Relaxed structures: Fm-3m MgO(100) on I41/a ZrGeO4(001)

5 cells of MgO(100) on 2 of ZrGeO4(001), with [031] along [110]; the film is strained by +4.1% and +4.1% in the plane and −1.9% along its normal. The learned potential PET-MAD placed the film on the substrate, for up to three pairs of terminations. DFT then relaxed up to 6 Å on each side of the interface, with the rest of the substrate held and the rest of the film rigid, and the same atoms of each slab alone.

The interface (14 Ge, 45 Mg, 101 O and 14 Zr atoms), relaxed in r2SCAN+rVV10:
174
Lattice="4.8685 4.8685 0 -4.8685 4.8685 0 0 0 50.4" pbc="T T F"
O 1.043 1.234 7.217
O -1.047 3.633 7.217
O 1.043 6.102 7.217
O -1.047 8.502 7.217
Ge 0 4.867 7.951
Ge 0 9.735 7.951
Zr 2.433 2.433 8.178
Zr 2.433 7.302 8.178
O -3.622 3.982 8.888
O 1.246 3.982 8.888
O -1.246 5.753 8.889
O 3.622 5.753 8.889
O 1.318 1.591 9.918
O -1.319 3.276 9.918
O 1.318 6.46 9.918
O -1.319 8.145 9.918
Ge 0 2.434 10.743
Zr -2.434 4.867 10.733
Zr 2.434 4.867 10.733
Ge 0 7.303 10.743
O -0.842 1.128 11.594
O 0.843 3.741 11.593
O -0.842 5.996 11.594
O 0.843 8.61 11.593
O -1.594 3.732 12.516
O 3.275 3.732 12.516
O -3.275 6.005 12.516
O 1.594 6.005 12.516
Zr 0 0 13.384
Ge -2.434 2.434 13.384
Ge 2.434 2.434 13.384
Zr 0 4.869 13.384
O -1.137 1.594 14.252
O 1.137 3.275 14.252
O -1.137 6.463 14.252
O 1.137 8.143 14.252
O -1.137 4.028 15.154
O 3.732 4.028 15.154
O -3.732 5.709 15.154
O 1.137 5.709 15.154
Zr 0 2.434 16.022
Ge -2.434 4.869 16.022
Ge 2.434 4.869 16.022
Zr 0 7.303 16.022
O -3.275 3.571 16.89
O 1.594 3.571 16.89
O -1.594 6.166 16.89
O 3.275 6.166 16.89
O 0.84 1.297 17.792
O -0.84 3.571 17.792
O 0.84 6.166 17.792
O -0.84 8.44 17.792
Ge 0 0 18.66
Zr -2.434 2.434 18.66
Zr 2.434 2.434 18.66
Ge 0 4.869 18.66
O -3.571 4.028 19.528
O 1.297 4.028 19.528
O -1.297 5.709 19.528
O 3.571 5.709 19.528
O 1.279 1.584 20.343
O 1.275 6.416 20.441
O -1.305 3.294 20.544
O -1.292 8.112 20.456
Zr -2.479 4.947 21.241
Ge -0.012 2.352 21.288
Ge -0.015 7.238 21.319
Zr 2.434 4.878 21.383
O -0.828 1.048 22.106
O 0.994 8.485 22.088
O -0.808 5.912 22.224
O 0.913 3.509 22.258
O -3.34 5.952 22.939
O 3.349 3.651 23.012
O 1.685 5.923 23.257
Ge 1.985 2.736 23.754
Zr 0.215 9.404 23.821
Zr -0.275 5.402 24.327
O -1.701 3.693 24.374
Ge 2.49 6.898 24.572
O 0.601 7.527 24.712
O -0.841 1.008 24.772
O 1.123 3.893 24.786
O -1.963 6.579 24.864
O -0.356 5.429 26.517
O 2.351 6.679 26.466
Mg -1.461 3.651 26.703
Mg 1.451 4.335 26.731
O -3.493 4.641 26.742
Mg -2.6 6.547 26.729
Mg 0.36 7.647 26.71
Mg -0.513 0.732 26.779
O 0.397 2.573 26.934
O 3.375 3.672 26.857
O -0.589 0.711 28.85
O -1.536 3.629 28.785
Mg 3.358 3.625 28.828
Mg -3.444 4.601 28.79
O 1.407 4.631 28.803
Mg -0.504 5.563 28.781
O -2.425 6.505 28.806
Mg 2.365 6.542 28.816
O 0.467 7.478 28.777
Mg 0.404 2.626 28.863
Mg -0.544 0.693 30.876
O 0.441 2.65 30.874
Mg -1.522 3.629 30.864
O 3.361 3.61 30.871
O -3.463 4.59 30.86
Mg 1.408 4.599 30.868
O -0.53 5.56 30.864
Mg -2.466 6.53 30.861
O 2.379 6.551 30.874
Mg 0.441 7.51 30.862
O -0.536 0.698 32.922
Mg 0.438 2.645 32.922
O -1.509 3.619 32.922
Mg 3.359 3.619 32.922
Mg -3.457 4.593 32.922
O 1.412 4.593 32.922
Mg -0.536 5.566 32.922
O -2.483 6.54 32.922
Mg 2.385 6.54 32.922
O 0.438 7.514 32.922
Mg -0.536 0.698 34.975
O 0.438 2.645 34.975
Mg -1.509 3.619 34.975
O 3.359 3.619 34.975
O -3.457 4.593 34.975
Mg 1.412 4.593 34.975
O -0.536 5.566 34.975
Mg -2.483 6.54 34.975
O 2.385 6.54 34.975
Mg 0.438 7.514 34.975
O -0.536 0.698 37.027
Mg 0.438 2.645 37.027
O -1.509 3.619 37.027
Mg 3.359 3.619 37.027
Mg -3.457 4.593 37.027
O 1.412 4.593 37.027
Mg -0.536 5.566 37.027
O -2.483 6.54 37.027
Mg 2.385 6.54 37.027
O 0.438 7.514 37.027
Mg -0.535 0.694 39.084
O 0.437 2.643 39.07
Mg -1.509 3.615 39.084
O 3.358 3.617 39.07
O -3.458 4.591 39.07
Mg 1.412 4.589 39.084
O -0.536 5.565 39.07
Mg -2.482 6.536 39.084
O 2.385 6.538 39.07
Mg 0.439 7.51 39.084
O -0.536 0.695 41.122
Mg 0.441 2.646 41.14
O -1.51 3.616 41.122
Mg 3.362 3.62 41.14
Mg -3.454 4.593 41.14
O 1.411 4.589 41.122
Mg -0.533 5.567 41.14
O -2.483 6.537 41.122
Mg 2.388 6.541 41.14
O 0.438 7.51 41.122
Mg -0.534 0.697 43.183
O 0.439 2.644 43.208
Mg -1.508 3.618 43.183
O 3.36 3.617 43.208
O -3.456 4.591 43.208
Mg 1.414 4.592 43.183
O -0.535 5.565 43.208
Mg -2.481 6.539 43.183
O 2.386 6.539 43.208
Mg 0.44 7.513 43.183

The strained slab of Fm-3m MgO(100) alone (45 Mg and 45 O atoms), relaxed in r2SCAN+rVV10:
90
Lattice="4.8685 4.8685 0 -4.8685 4.8685 0 0 0 30.24" pbc="T T F"
Mg -0.523 0.711 6.923
O 0.45 2.658 6.876
Mg -1.497 3.632 6.923
O 3.372 3.632 6.876
O -3.444 4.606 6.876
Mg 1.424 4.605 6.923
O -0.523 5.579 6.876
Mg -2.471 6.553 6.923
O 2.398 6.553 6.876
Mg 0.45 7.527 6.923
O -0.523 0.711 8.961
Mg 0.451 2.658 8.953
O -1.497 3.632 8.961
Mg 3.372 3.632 8.953
Mg -3.444 4.606 8.953
O 1.425 4.606 8.961
Mg -0.523 5.579 8.953
O -2.47 6.553 8.961
Mg 2.398 6.553 8.953
O 0.451 7.527 8.961
Mg -0.523 0.711 11.014
O 0.451 2.658 11.011
Mg -1.496 3.632 11.014
O 3.372 3.632 11.011
O -3.444 4.606 11.011
Mg 1.425 4.606 11.014
O -0.523 5.579 11.011
Mg -2.47 6.553 11.014
O 2.399 6.553 11.011
Mg 0.451 7.527 11.014
O -0.522 0.711 13.068
Mg 0.452 2.658 13.068
O -1.496 3.632 13.068
Mg 3.373 3.632 13.068
Mg -3.443 4.606 13.068
O 1.425 4.606 13.068
Mg -0.522 5.579 13.068
O -2.47 6.553 13.068
Mg 2.399 6.553 13.068
O 0.452 7.527 13.068
Mg -0.522 0.711 15.12
O 0.452 2.658 15.12
Mg -1.496 3.632 15.12
O 3.373 3.632 15.12
O -3.443 4.606 15.12
Mg 1.425 4.606 15.12
O -0.522 5.579 15.12
Mg -2.47 6.553 15.12
O 2.399 6.553 15.12
Mg 0.452 7.527 15.12
O -0.522 0.711 17.172
Mg 0.452 2.658 17.172
O -1.496 3.632 17.172
Mg 3.373 3.632 17.172
Mg -3.443 4.606 17.172
O 1.425 4.606 17.172
Mg -0.522 5.579 17.172
O -2.47 6.553 17.172
Mg 2.399 6.553 17.172
O 0.452 7.527 17.172
Mg -0.521 0.707 19.229
O 0.451 2.656 19.215
Mg -1.495 3.628 19.229
O 3.372 3.63 19.215
O -3.444 4.604 19.215
Mg 1.426 4.602 19.229
O -0.523 5.578 19.215
Mg -2.469 6.549 19.229
O 2.398 6.551 19.215
Mg 0.452 7.523 19.229
O -0.522 0.707 21.267
Mg 0.454 2.659 21.285
O -1.496 3.629 21.267
Mg 3.376 3.633 21.285
Mg -3.44 4.606 21.285
O 1.425 4.602 21.267
Mg -0.519 5.58 21.285
O -2.47 6.55 21.267
Mg 2.402 6.554 21.285
O 0.451 7.523 21.267
Mg -0.52 0.71 23.328
Mg -1.494 3.631 23.328
Mg 1.427 4.605 23.328
Mg -2.468 6.552 23.328
Mg 0.454 7.526 23.328
O 0.452 2.656 23.353
O 3.373 3.63 23.353
O -3.442 4.604 23.353
O -0.521 5.578 23.353
O 2.4 6.551 23.353
